Relaxed structures from a DFT study of Co substituting for Al at the (211) twin boundary in θ-CuAl2

They can include metastable forms and reference structures, such as a clean host or a free molecule. Learned potentials proposed many of the starting structures, and made any amorphous part.

A periodic cell (Al95CoCu48, net moment 0.4 μB), relaxed in r2SCAN with the first 24 atoms held:
144
Lattice="6.8402 -4.8015 0 1.689 9.603 0 0 0 28.1067" pbc="T T T"
Cu 1.464 2.077 0.713
Cu 2.308 6.878 0.713
Al 4.456 -0.753 1.02
Al 5.3 4.048 1.02
Al 5.98 -3.622 1.318
Al 6.825 1.18 1.318
Al 1.536 -0.371 1.495
Al 2.381 4.43 1.495
Al 3.8 1.877 1.702
Al 4.644 6.678 1.702
Cu 6.787 -1.255 1.821
Cu 7.631 3.546 1.821
Cu 1.587 2.341 26.371
Cu 2.431 7.142 26.371
Al 5.429 0.671 26.752
Al 6.273 5.473 26.752
Al 0.71 0.084 27.033
Al 1.554 4.885 27.033
Al 2.979 -1.721 27.088
Al 3.823 3.08 27.088
Al 6.177 -1.979 27.387
Al 7.022 2.823 27.387
Cu 3.087 0.707 27.653
Cu 3.932 5.509 27.653
Cu 5.323 0.293 3.061
Cu 6.168 5.094 3.058
Al 1.455 2.051 3.265
Al 2.298 6.855 3.269
Al 5.311 -2.192 3.712
Al 2.999 -0.574 3.679
Al 6.155 2.611 3.71
Al 3.845 4.228 3.681
Al 7.634 -0.092 4.01
Al 8.475 4.711 4.015
Cu 3.801 1.755 4.247
Cu 4.647 6.559 4.242
Cu 2.289 3.211 5.408
Cu 3.136 8.018 5.414
Al 5.298 0.214 5.615
Al 6.142 5.025 5.617
Al 6.79 -2.436 5.941
Al 7.642 2.368 5.936
Al 2.308 0.749 6.077
Al 3.15 5.549 6.063
Al 3.8 -1.908 6.359
Al 4.648 2.907 6.352
Cu 7.642 -0.113 6.569
Cu 8.483 4.696 6.576
Cu 6.142 1.363 7.721
Cu 5.296 -3.447 7.757
Al 2.292 3.149 7.969
Al 3.13 7.944 7.969
Al 3.802 0.502 8.311
Al 4.632 5.309 8.298
Al 6.124 -1.109 8.369
Al 6.981 3.679 8.375
Al 0.799 1.018 8.716
Al 1.641 5.817 8.711
Cu 3.783 -1.97 8.901
Cu 4.634 2.841 8.889
Cu 2.283 -0.524 10.101
Cu 3.143 4.29 10.107
Al 5.274 -3.477 10.313
Al 6.127 1.315 10.258
Al 0.796 3.443 10.59
Al 1.643 8.22 10.596
Al 3.187 1.797 10.741
Al 4.015 6.615 10.769
Al 4.618 -0.785 11.018
Al 5.485 3.991 11.023
Cu 0.797 0.971 11.264
Cu 1.602 5.72 11.283
Cu 6.11 -2.245 12.345
Cu 6.917 2.447 12.348
Al 3.185 4.221 12.622
Al 2.301 -0.582 12.678
Al 7.88 4.756 13.022
Al 4.604 1.81 13.084
Al 5.554 6.556 13.065
Al 2.422 6.889 13.255
Al 7.366 -0.125 13.381
Al 1.477 2.003 13.371
Cu 4.631 -0.635 13.618
Cu 5.497 4.096 13.627
Cu 6.182 -2.094 14.785
Cu 7.074 2.615 14.777
Co 2.783 3.272 14.828
Al 3.226 0.812 15.125
Al 4.041 5.501 15.059
Al 2.508 8.322 15.424
Al 6.045 0.316 15.638
Al 6.972 5.11 15.558
Cu 1.672 5.756 15.716
Al 3.839 -1.886 15.756
Cu 0.848 1.195 15.802
Al 4.852 2.909 15.881
Cu 2.326 -0.327 17.105
Cu 3.219 4.508 17.121
Al 6.193 -2.107 17.299
Al 7.147 2.647 17.328
Al 2.348 2.267 17.487
Al 5.524 5.362 17.744
Al 3.208 6.931 17.735
Al 4.593 0.586 17.826
Al 0.041 0.049 18.045
Al 0.903 4.821 18.054
Cu 3.868 -1.774 18.304
Cu 4.743 3.044 18.351
Cu 5.4 -3.23 19.452
Cu 6.259 1.565 19.468
Al 2.391 -0.226 19.658
Al 3.235 4.572 19.663
Al 0.952 2.417 19.884
Al 1.753 7.209 19.985
Al 5.399 -0.778 20.116
Al 6.242 4.038 20.133
Al 3.897 1.874 20.42
Al 4.731 6.687 20.415
Cu 0.063 0.105 20.599
Cu 0.894 4.878 20.619
Cu 2.398 3.42 21.774
Cu 3.239 8.236 21.784
Al 5.401 -3.155 22.009
Al 6.255 1.64 22.02
Al 3.905 -0.506 22.348
Al 1.56 1.11 22.4
Al 4.742 4.296 22.361
Al 2.414 5.901 22.402
Al 7.732 3.787 22.749
Al 6.895 -1.022 22.759
Cu 3.909 1.962 22.958
Cu 4.752 6.77 22.961
Cu 5.397 0.525 24.171
Cu 6.244 5.331 24.167
Al 2.413 3.496 24.317
Al 3.254 8.298 24.317
Al 6.894 -3.396 24.607
Al 7.742 1.402 24.6
Al 4.521 -1.799 24.813
Al 5.366 3.003 24.813
Al 3.069 0.801 25.089
Al 3.912 5.599 25.086
Cu 6.906 -0.915 25.309
Cu 7.749 3.886 25.307

A periodic cell (Al95CoCu48, net moment 0.7 μB), relaxed in r2SCAN with the first 24 atoms held:
144
Lattice="6.8402 -4.8015 0 1.689 9.603 0 0 0 28.1067" pbc="T T T"
Cu 1.464 2.077 0.713
Cu 2.308 6.878 0.713
Al 4.456 -0.753 1.02
Al 5.3 4.048 1.02
Al 5.98 -3.622 1.318
Al 6.825 1.18 1.318
Al 1.536 -0.371 1.495
Al 2.381 4.43 1.495
Al 3.8 1.877 1.702
Al 4.644 6.678 1.702
Cu 6.787 -1.255 1.821
Cu 7.631 3.546 1.821
Cu 1.587 2.341 26.371
Cu 2.431 7.142 26.371
Al 5.429 0.671 26.752
Al 6.273 5.473 26.752
Al 0.71 0.084 27.033
Al 1.554 4.885 27.033
Al 2.979 -1.721 27.088
Al 3.823 3.08 27.088
Al 6.177 -1.979 27.387
Al 7.022 2.823 27.387
Cu 3.087 0.707 27.653
Cu 3.932 5.509 27.653
Cu 5.321 0.292 3.06
Cu 6.169 5.095 3.059
Al 1.455 2.054 3.269
Al 2.298 6.856 3.268
Al 5.309 -2.192 3.714
Al 2.997 -0.572 3.682
Al 6.151 2.611 3.708
Al 3.842 4.229 3.683
Al 7.628 -0.088 4.015
Al 8.476 4.713 4.018
Cu 3.802 1.758 4.244
Cu 4.644 6.557 4.241
Cu 2.287 3.218 5.41
Cu 3.133 8.015 5.413
Al 5.293 0.228 5.625
Al 6.14 5.021 5.617
Al 6.791 -2.433 5.937
Al 7.628 2.374 5.94
Al 2.299 0.751 6.06
Al 3.154 5.552 6.073
Al 3.8 -1.903 6.35
Al 4.643 2.903 6.362
Cu 7.635 -0.098 6.571
Cu 8.477 4.685 6.583
Cu 5.291 -3.444 7.737
Cu 6.149 1.379 7.759
Al 2.285 3.157 7.966
Al 3.131 7.943 7.973
Al 3.795 0.515 8.284
Al 4.642 5.304 8.305
Al 6.126 -1.111 8.354
Al 7.011 3.694 8.454
Al 0.803 1.018 8.701
Al 1.647 5.828 8.718
Cu 3.79 -1.96 8.892
Cu 4.627 2.841 8.911
Cu 2.306 -0.506 10.085
Cu 3.129 4.289 10.11
Al 5.289 -3.486 10.271
Al 6.132 1.335 10.3
Al 0.795 3.422 10.554
Al 3.973 6.623 10.713
Al 3.159 1.816 10.751
Al 1.647 8.319 10.784
Al 4.637 -0.794 11.021
Al 5.445 4.011 11.042
Cu 0.793 0.972 11.231
Cu 1.619 5.733 11.271
Cu 6.098 -2.342 12.313
Cu 6.94 2.518 12.359
Al 2.291 -0.668 12.629
Al 3.084 4.128 12.694
Al 6.973 -0.057 12.984
Al 4.696 1.726 13.033
Al 5.562 6.508 12.985
Al 1.467 1.904 13.348
Al 2.347 6.853 13.322
Co 1.709 9.309 13.437
Cu 4.587 -0.709 13.593
Cu 5.466 4.092 13.569
Cu 6.237 -2.07 14.74
Cu 7.064 2.672 14.768
Al 4.068 5.551 15.037
Al 3.302 0.763 15.132
Al 7.005 5.169 15.315
Al 1.745 3.575 15.354
Al 2.519 8.344 15.494
Al 6.164 0.352 15.556
Al 3.892 -1.893 15.751
Cu 0.914 1.197 15.802
Al 4.779 2.943 15.76
Cu 1.741 5.987 15.893
Cu 2.382 -0.317 17.125
Cu 3.235 4.478 17.105
Al 6.241 -2.113 17.283
Al 7.095 2.717 17.318
Al 5.61 5.349 17.628
Al 4.692 0.556 17.74
Al 2.383 2.163 17.737
Al 3.265 6.935 17.775
Al 0.061 0.058 18.04
Al 0.908 4.826 18.063
Cu 3.908 -1.786 18.294
Cu 4.748 3.036 18.298
Cu 5.418 -3.241 19.442
Cu 6.258 1.569 19.446
Al 2.413 -0.24 19.666
Al 3.252 4.564 19.666
Al 0.912 2.42 19.977
Al 1.762 7.219 19.975
Al 5.397 -0.772 20.11
Al 6.242 4.046 20.093
Al 3.9 1.886 20.408
Al 4.754 6.68 20.409
Cu 0.066 0.09 20.61
Cu 0.904 4.894 20.613
Cu 2.404 3.428 21.786
Cu 3.255 8.231 21.784
Al 5.416 -3.156 22.007
Al 6.255 1.65 22.008
Al 3.912 -0.508 22.349
Al 4.756 4.292 22.347
Al 1.574 1.103 22.402
Al 2.42 5.904 22.402
Al 6.896 -1.017 22.75
Al 7.745 3.783 22.75
Cu 3.915 1.963 22.956
Cu 4.76 6.762 22.957
Cu 5.402 0.527 24.164
Cu 6.25 5.327 24.163
Al 2.417 3.494 24.32
Al 3.262 8.296 24.318
Al 6.902 -3.4 24.604
Al 7.743 1.404 24.601
Al 4.526 -1.8 24.812
Al 5.369 3.001 24.814
Al 3.071 0.798 25.089
Al 3.918 5.601 25.088
Cu 6.908 -0.914 25.306
Cu 7.752 3.885 25.307

A periodic cell (Al95CoCu48, net moment 0.8 μB), relaxed in r2SCAN with the first 24 atoms held:
144
Lattice="6.8402 -4.8015 0 1.689 9.603 0 0 0 28.1067" pbc="T T T"
Cu 1.464 2.077 0.713
Cu 2.308 6.878 0.713
Al 4.456 -0.753 1.02
Al 5.3 4.048 1.02
Al 5.98 -3.622 1.318
Al 6.825 1.18 1.318
Al 1.536 -0.371 1.495
Al 2.381 4.43 1.495
Al 3.8 1.877 1.702
Al 4.644 6.678 1.702
Cu 6.787 -1.255 1.821
Cu 7.631 3.546 1.821
Cu 1.587 2.341 26.371
Cu 2.431 7.142 26.371
Al 5.429 0.671 26.752
Al 6.273 5.473 26.752
Al 0.71 0.084 27.033
Al 1.554 4.885 27.033
Al 2.979 -1.721 27.088
Al 3.823 3.08 27.088
Al 6.177 -1.979 27.387
Al 7.022 2.823 27.387
Cu 3.087 0.707 27.653
Cu 3.932 5.509 27.653
Cu 5.325 0.299 3.063
Cu 6.171 5.097 3.061
Al 1.458 2.062 3.27
Al 2.303 6.861 3.269
Al 5.314 -2.186 3.715
Al 3.003 -0.563 3.68
Al 6.159 2.616 3.719
Al 3.846 4.237 3.68
Al 7.634 -0.083 4.017
Al 8.48 4.721 4.011
Cu 4.65 6.566 4.241
Cu 3.804 1.767 4.253
Cu 2.295 3.232 5.415
Cu 3.14 8.029 5.41
Al 5.304 0.237 5.626
Al 6.143 5.032 5.622
Al 6.801 -2.419 5.944
Al 7.637 2.383 5.948
Al 2.314 0.763 6.078
Al 3.157 5.565 6.068
Al 3.811 -1.893 6.348
Al 4.647 2.917 6.371
Cu 7.643 -0.092 6.584
Cu 8.49 4.708 6.571
Cu 5.305 -3.425 7.739
Cu 6.145 1.378 7.763
Al 2.297 3.177 7.98
Al 3.158 7.966 7.96
Al 3.805 0.528 8.314
Al 4.649 5.328 8.299
Al 6.151 -1.099 8.398
Al 6.971 3.707 8.373
Al 0.816 1.028 8.691
Al 1.657 5.851 8.711
Cu 3.812 -1.947 8.896
Cu 4.624 2.848 8.925
Cu 2.329 -0.504 10.092
Cu 3.167 4.334 10.099
Al 5.306 -3.472 10.284
Al 6.137 1.343 10.302
Al 0.867 3.448 10.622
Al 1.674 8.262 10.575
Al 3.148 1.828 10.804
Al 4.059 6.641 10.771
Al 4.67 -0.806 11.036
Al 5.482 4.042 11.029
Cu 0.791 0.948 11.206
Cu 1.652 5.784 11.26
Cu 6.21 -2.296 12.322
Cu 6.991 2.543 12.326
Al 2.366 -0.433 12.664
Al 3.14 4.133 12.672
Al 5.636 6.585 13.043
Al 7.186 -0.103 13.115
Al 4.705 1.775 13.069
Co 1.915 2.069 13.155
Al 8.119 4.87 13.192
Al 2.492 6.882 13.253
Cu 4.697 -0.667 13.597
Cu 5.545 4.143 13.585
Cu 6.22 -2.181 14.729
Cu 7.058 2.635 14.747
Al 3.164 0.815 15.007
Al 4.104 5.554 15.054
Al 1.83 3.394 15.194
Al 2.507 8.284 15.464
Al 6.102 0.288 15.551
Al 6.942 5.095 15.588
Al 3.885 -1.848 15.721
Cu 0.832 1.125 15.811
Al 4.777 2.921 15.769
Cu 1.704 5.885 15.776
Cu 2.355 -0.335 17.081
Cu 3.182 4.431 17.056
Al 6.22 -2.127 17.278
Al 7.08 2.646 17.298
Al 4.658 0.538 17.733
Al 2.35 2.134 17.707
Al 5.491 5.333 17.745
Al 3.201 6.907 17.752
Al 0.884 4.806 18.041
Al 0.037 0.007 18.051
Cu 3.876 -1.799 18.276
Cu 4.723 3.005 18.296
Cu 5.396 -3.251 19.44
Cu 6.24 1.544 19.448
Al 2.389 -0.253 19.644
Al 3.221 4.545 19.637
Al 0.898 2.403 19.957
Al 1.739 7.197 19.977
Al 5.376 -0.787 20.099
Al 6.223 4.014 20.108
Al 3.885 1.864 20.404
Al 4.724 6.661 20.398
Cu 0.046 0.076 20.603
Cu 0.886 4.873 20.609
Cu 2.395 3.413 21.772
Cu 3.241 8.216 21.775
Al 5.399 -3.168 22.001
Al 6.246 1.636 22.007
Al 3.9 -0.519 22.348
Al 4.745 4.282 22.347
Al 1.561 1.09 22.397
Al 2.409 5.889 22.396
Al 7.732 3.772 22.748
Al 6.887 -1.031 22.751
Cu 3.903 1.952 22.953
Cu 4.75 6.753 22.953
Cu 5.396 0.519 24.164
Cu 6.242 5.32 24.163
Al 2.413 3.49 24.313
Al 3.256 8.29 24.312
Al 6.895 -3.402 24.602
Al 7.742 1.397 24.599
Al 4.521 -1.807 24.809
Al 5.364 2.995 24.808
Al 3.067 0.793 25.088
Al 3.911 5.593 25.087
Cu 6.905 -0.92 25.305
Cu 7.749 3.882 25.306

A periodic cell (Al95CoCu48, net moment 1 μB), relaxed in r2SCAN with the first 24 atoms held:
144
Lattice="6.8402 -4.8015 0 1.689 9.603 0 0 0 28.1067" pbc="T T T"
Cu 1.464 2.077 0.713
Cu 2.308 6.878 0.713
Al 4.456 -0.753 1.02
Al 5.3 4.048 1.02
Al 5.98 -3.622 1.318
Al 6.825 1.18 1.318
Al 1.536 -0.371 1.495
Al 2.381 4.43 1.495
Al 3.8 1.877 1.702
Al 4.644 6.678 1.702
Cu 6.787 -1.255 1.821
Cu 7.631 3.546 1.821
Cu 1.587 2.341 26.371
Cu 2.431 7.142 26.371
Al 5.429 0.671 26.752
Al 6.273 5.473 26.752
Al 0.71 0.084 27.033
Al 1.554 4.885 27.033
Al 2.979 -1.721 27.088
Al 3.823 3.08 27.088
Al 6.177 -1.979 27.387
Al 7.022 2.823 27.387
Cu 3.087 0.707 27.653
Cu 3.932 5.509 27.653
Cu 5.329 0.285 3.062
Cu 6.173 5.088 3.061
Al 1.459 2.045 3.269
Al 2.304 6.849 3.27
Al 5.32 -2.2 3.716
Al 3.005 -0.587 3.679
Al 6.164 2.603 3.716
Al 3.85 4.214 3.682
Al 7.643 -0.104 4.014
Al 8.486 4.7 4.019
Cu 3.812 1.742 4.248
Cu 4.658 6.544 4.248
Cu 2.304 3.19 5.418
Cu 3.151 8 5.414
Al 5.306 0.196 5.621
Al 6.155 5.005 5.624
Al 6.804 -2.459 5.94
Al 7.655 2.345 5.939
Al 2.329 0.725 6.081
Al 3.171 5.53 6.072
Al 3.819 -1.926 6.372
Al 4.665 2.88 6.363
Cu 7.657 -0.134 6.572
Cu 8.504 4.669 6.582
Cu 6.161 1.334 7.736
Cu 5.325 -3.473 7.757
Al 2.308 3.11 7.975
Al 3.165 7.921 7.976
Al 3.82 0.465 8.322
Al 4.658 5.272 8.302
Al 6.152 -1.143 8.371
Al 7 3.653 8.38
Al 0.839 0.965 8.738
Al 1.678 5.794 8.7
Cu 3.815 -2.013 8.925
Cu 4.657 2.802 8.914
Cu 2.337 -0.571 10.142
Cu 3.17 4.25 10.109
Al 5.343 -3.55 10.296
Al 6.153 1.277 10.273
Al 0.855 3.347 10.551
Al 1.665 8.173 10.592
Al 3.219 1.769 10.781
Al 4.041 6.568 10.78
Al 4.694 -0.87 11.012
Al 5.495 3.963 11.052
Cu 0.877 0.866 11.328
Cu 1.654 5.704 11.253
Cu 6.22 -2.397 12.342
Cu 6.908 2.389 12.365
Al 3.139 4.148 12.689
Al 2.408 -0.677 12.803
Al 7.133 -0.158 13.014
Al 7.851 4.672 12.993
Al 5.639 6.479 13.017
Al 4.6 1.679 13.172
Al 2.385 6.793 13.316
Cu 4.75 -0.775 13.513
Al 1.716 1.865 13.475
Cu 5.446 4.076 13.624
Cu 6.272 -2.115 14.779
Cu 7.106 2.788 14.782
Co 3.363 0.682 15.067
Al 4.126 5.588 15.096
Al 2.729 8.484 15.278
Al 6.034 0.403 15.428
Al 1.674 3.644 15.416
Al 7.032 5.203 15.556
Al 3.899 -1.715 15.703
Al 4.572 2.823 15.715
Cu 1.748 6.093 15.844
Cu 0.952 1.259 15.913
Cu 3.191 4.547 17.104
Cu 2.344 -0.279 17.162
Al 6.228 -2.061 17.308
Al 7.009 2.77 17.282
Al 4.641 0.588 17.666
Al 2.381 2.203 17.744
Al 5.521 5.401 17.718
Al 3.209 7.017 17.748
Al 7.704 0.123 18.027
Al 0.033 0.073 18.065
Cu 3.886 -1.746 18.29
Cu 4.7 3.071 18.277
Cu 6.207 1.602 19.429
Cu 5.393 -3.195 19.46
Al 2.385 -0.205 19.675
Al 3.213 4.614 19.65
Al 0.887 2.452 19.974
Al 1.715 7.259 19.97
Al 5.365 -0.724 20.092
Al 6.205 4.071 20.094
Al 3.87 1.927 20.398
Al 4.729 6.715 20.407
Cu 0.033 0.122 20.618
Cu 0.873 4.933 20.592
Cu 2.38 3.464 21.776
Cu 3.231 8.257 21.78
Al 5.393 -3.129 22.017
Al 6.232 1.685 21.998
Al 3.887 -0.483 22.348
Al 4.735 4.316 22.346
Al 1.558 1.132 22.397
Al 2.393 5.936 22.39
Al 6.882 -0.987 22.743
Al 7.727 3.808 22.753
Cu 3.894 1.988 22.954
Cu 4.74 6.785 22.955
Cu 5.393 0.545 24.158
Cu 6.235 5.344 24.165
Al 2.401 3.509 24.315
Al 3.247 8.313 24.319
Al 6.891 -3.39 24.603
Al 7.734 1.415 24.6
Al 4.516 -1.784 24.811
Al 5.36 3.016 24.807
Al 3.067 0.807 25.085
Al 3.909 5.609 25.085
Cu 6.9 -0.907 25.305
Cu 7.745 3.895 25.309

A periodic cell (Al95CoCu48, net moment 1.1 μB), relaxed in r2SCAN with the first 24 atoms held:
144
Lattice="6.8402 -4.8015 0 1.689 9.603 0 0 0 28.1067" pbc="T T T"
Cu 1.464 2.077 0.713
Cu 2.308 6.878 0.713
Al 4.456 -0.753 1.02
Al 5.3 4.048 1.02
Al 5.98 -3.622 1.318
Al 6.825 1.18 1.318
Al 1.536 -0.371 1.495
Al 2.381 4.43 1.495
Al 3.8 1.877 1.702
Al 4.644 6.678 1.702
Cu 6.787 -1.255 1.821
Cu 7.631 3.546 1.821
Cu 1.587 2.341 26.371
Cu 2.431 7.142 26.371
Al 5.429 0.671 26.752
Al 6.273 5.473 26.752
Al 0.71 0.084 27.033
Al 1.554 4.885 27.033
Al 2.979 -1.721 27.088
Al 3.823 3.08 27.088
Al 6.177 -1.979 27.387
Al 7.022 2.823 27.387
Cu 3.087 0.707 27.653
Cu 3.932 5.509 27.653
Cu 5.32 0.283 3.06
Cu 6.164 5.087 3.06
Al 1.449 2.041 3.265
Al 2.293 6.842 3.265
Al 5.304 -2.201 3.712
Al 2.994 -0.591 3.68
Al 6.15 2.599 3.709
Al 3.839 4.21 3.682
Al 7.627 -0.101 4.018
Al 8.469 4.697 4.016
Cu 3.797 1.739 4.245
Cu 4.639 6.541 4.244
Cu 2.277 3.189 5.41
Cu 3.124 7.994 5.411
Al 5.282 0.193 5.618
Al 6.125 4.998 5.618
Al 6.777 -2.464 5.944
Al 7.624 2.336 5.94
Al 2.292 0.724 6.065
Al 3.137 5.526 6.062
Al 3.786 -1.927 6.367
Al 4.635 2.876 6.359
Cu 7.623 -0.141 6.576
Cu 8.463 4.662 6.57
Cu 6.122 1.323 7.744
Cu 5.276 -3.477 7.753
Al 2.271 3.108 7.965
Al 3.106 7.908 7.963
Al 3.774 0.463 8.298
Al 4.61 5.269 8.296
Al 6.117 -1.152 8.382
Al 6.951 3.649 8.368
Al 0.778 0.979 8.71
Al 1.626 5.779 8.716
Cu 3.766 -2.009 8.919
Cu 4.614 2.799 8.905
Cu 2.255 -0.562 10.093
Cu 3.117 4.248 10.108
Al 5.268 -3.548 10.29
Al 6.106 1.271 10.29
Al 0.775 3.375 10.597
Al 1.61 8.162 10.579
Al 3.111 1.771 10.714
Al 3.964 6.57 10.749
Al 4.599 -0.851 11.024
Al 5.446 3.939 11.043
Cu 0.776 0.889 11.284
Cu 1.594 5.677 11.28
Cu 6.095 -2.382 12.352
Cu 6.924 2.395 12.392
Al 2.253 -0.678 12.667
Al 3.087 4.106 12.679
Al 4.643 1.662 12.927
Al 7.789 4.705 12.964
Al 5.515 6.493 13.005
Al 7.027 -0.145 13.117
Al 2.38 6.779 13.33
Al 1.517 1.988 13.405
Cu 4.56 -0.785 13.541
Cu 5.411 4.06 13.591
Cu 6.208 -2.033 14.803
Cu 7.201 2.931 14.778
Co 5.814 0.854 15.008
Al 3.303 0.71 15.055
Al 4.081 5.536 15.069
Al 2.668 8.486 15.343
Al 1.497 3.767 15.494
Al 7.083 5.26 15.583
Al 3.919 -1.9 15.767
Al 4.813 2.972 15.777
Cu 0.999 1.324 15.896
Cu 1.777 6.139 15.864
Cu 2.44 -0.257 17.132
Cu 3.225 4.521 17.102
Al 6.291 -2.034 17.349
Al 7.123 2.764 17.311
Al 4.951 0.573 17.422
Al 5.549 5.398 17.737
Al 2.471 2.184 17.793
Al 3.264 7.03 17.752
Al 0.116 0.104 18.071
Al 0.943 4.925 18.074
Cu 3.947 -1.704 18.292
Cu 4.763 3.063 18.296
Cu 6.267 1.605 19.432
Cu 5.432 -3.196 19.456
Al 2.433 -0.198 19.677
Al 3.267 4.603 19.669
Al 0.933 2.459 19.991
Al 1.773 7.262 19.98
Al 5.425 -0.703 20.061
Al 6.254 4.075 20.111
Al 3.92 1.926 20.405
Al 4.762 6.727 20.393
Cu 0.077 0.13 20.625
Cu 0.927 4.939 20.621
Cu 2.422 3.464 21.798
Cu 3.267 8.262 21.788
Al 5.424 -3.123 22.013
Al 6.272 1.686 22.004
Al 3.928 -0.483 22.34
Al 4.769 4.316 22.348
Al 1.59 1.137 22.404
Al 2.43 5.939 22.409
Al 6.913 -0.986 22.749
Al 7.757 3.814 22.756
Cu 3.928 1.986 22.958
Cu 4.771 6.791 22.953
Cu 5.411 0.544 24.16
Cu 6.254 5.349 24.163
Al 2.423 3.505 24.327
Al 3.266 8.309 24.324
Al 6.905 -3.387 24.6
Al 7.746 1.417 24.604
Al 4.53 -1.783 24.819
Al 5.376 3.018 24.815
Al 3.079 0.811 25.085
Al 3.923 5.617 25.085
Cu 6.909 -0.905 25.307
Cu 7.755 3.898 25.309

A periodic cell (Al95CoCu48, net moment 0.8 μB), relaxed in r2SCAN with the first 24 atoms held:
144
Lattice="6.8402 -4.8015 0 1.689 9.603 0 0 0 28.1067" pbc="T T T"
Cu 1.464 2.077 0.713
Cu 2.308 6.878 0.713
Al 4.456 -0.753 1.02
Al 5.3 4.048 1.02
Al 5.98 -3.622 1.318
Al 6.825 1.18 1.318
Al 1.536 -0.371 1.495
Al 2.381 4.43 1.495
Al 3.8 1.877 1.702
Al 4.644 6.678 1.702
Cu 6.787 -1.255 1.821
Cu 7.631 3.546 1.821
Cu 1.587 2.341 26.371
Cu 2.431 7.142 26.371
Al 5.429 0.671 26.752
Al 6.273 5.473 26.752
Al 0.71 0.084 27.033
Al 1.554 4.885 27.033
Al 2.979 -1.721 27.088
Al 3.823 3.08 27.088
Al 6.177 -1.979 27.387
Al 7.022 2.823 27.387
Cu 3.087 0.707 27.653
Cu 3.932 5.509 27.653
Cu 5.322 0.276 3.065
Cu 6.167 5.078 3.06
Al 1.451 2.028 3.262
Al 2.294 6.832 3.264
Al 5.312 -2.213 3.715
Al 2.996 -0.609 3.677
Al 6.154 2.593 3.71
Al 3.841 4.192 3.681
Al 7.634 -0.122 4.015
Al 8.477 4.685 4.017
Cu 4.645 6.522 4.246
Cu 3.801 1.718 4.253
Cu 2.287 3.158 5.411
Cu 3.134 7.972 5.408
Al 5.284 0.157 5.62
Al 6.133 4.966 5.612
Al 6.787 -2.505 5.944
Al 7.633 2.302 5.936
Al 2.31 0.693 6.085
Al 3.144 5.497 6.061
Al 3.797 -1.968 6.37
Al 4.642 2.848 6.377
Cu 7.63 -0.178 6.563
Cu 8.474 4.623 6.572
Cu 6.127 1.286 7.726
Cu 5.282 -3.536 7.753
Al 2.281 3.069 7.966
Al 3.127 7.871 7.965
Al 6.108 -1.195 8.347
Al 4.611 5.206 8.304
Al 3.792 0.43 8.358
Al 6.963 3.593 8.374
Al 0.793 0.923 8.708
Al 1.65 5.744 8.691
Cu 3.766 -2.089 8.915
Cu 4.614 2.738 8.937
Cu 2.303 -0.602 10.098
Cu 3.13 4.196 10.113
Al 6.15 1.197 10.246
Al 5.272 -3.664 10.297
Al 0.855 3.263 10.5
Al 1.608 8.101 10.589
Al 3.998 6.517 10.794
Al 4.672 -0.958 10.957
Al 3.363 1.671 11.04
Al 5.421 3.818 11.105
Cu 0.821 0.812 11.267
Cu 1.605 5.673 11.25
Cu 6.168 -2.417 12.302
Cu 6.701 2.214 12.483
Al 2.285 -0.733 12.668
Al 3.115 4.197 12.713
Al 7.763 4.659 12.903
Al 7.136 -0.267 12.967
Al 5.619 6.643 13.069
Al 1.604 1.983 13.346
Al 2.244 6.784 13.334
Co 4.199 2.12 13.386
Cu 4.648 -0.527 13.467
Cu 5.426 4.254 13.624
Cu 6.222 -1.939 14.734
Cu 7.133 2.975 14.771
Al 3.25 0.822 15.082
Al 4.071 5.754 15.096
Al 6.067 0.707 15.229
Al 2.654 8.542 15.293
Al 1.612 3.758 15.45
Al 7.029 5.341 15.522
Al 3.929 -1.737 15.746
Al 4.696 3.1 15.712
Cu 0.908 1.369 15.874
Cu 1.722 6.199 15.873
Cu 2.392 -0.177 17.12
Cu 3.202 4.641 17.1
Al 6.259 -1.938 17.319
Al 7.055 2.879 17.305
Al 4.78 0.667 17.617
Al 5.542 5.484 17.712
Al 3.233 7.12 17.743
Al 2.405 2.291 17.751
Al 0.067 0.187 18.044
Al 0.897 5.013 18.048
Cu 3.918 -1.648 18.286
Cu 4.725 3.145 18.265
Cu 6.25 1.685 19.437
Cu 5.417 -3.118 19.461
Al 2.408 -0.137 19.666
Al 3.235 4.673 19.653
Al 0.916 2.516 19.979
Al 1.754 7.318 19.981
Al 5.399 -0.645 20.091
Al 6.236 4.147 20.089
Al 3.905 1.991 20.392
Al 4.747 6.778 20.392
Cu 0.061 0.185 20.609
Cu 0.904 4.993 20.612
Cu 2.407 3.512 21.785
Cu 3.256 8.312 21.783
Al 5.412 -3.085 22.017
Al 6.254 1.729 22.008
Al 3.91 -0.446 22.347
Al 4.758 4.351 22.341
Al 1.578 1.183 22.396
Al 2.42 5.985 22.397
Al 6.903 -0.948 22.745
Al 7.75 3.849 22.749
Cu 4.76 6.819 22.949
Cu 3.915 2.021 22.952
Cu 5.406 0.571 24.161
Cu 6.249 5.37 24.164
Al 2.412 3.525 24.325
Al 3.256 8.325 24.324
Al 6.9 -3.375 24.6
Al 7.744 1.429 24.602
Al 4.527 -1.763 24.809
Al 5.372 3.04 24.811
Al 3.077 0.826 25.079
Al 3.919 5.629 25.079
Cu 6.905 -0.895 25.307
Cu 7.751 3.907 25.31
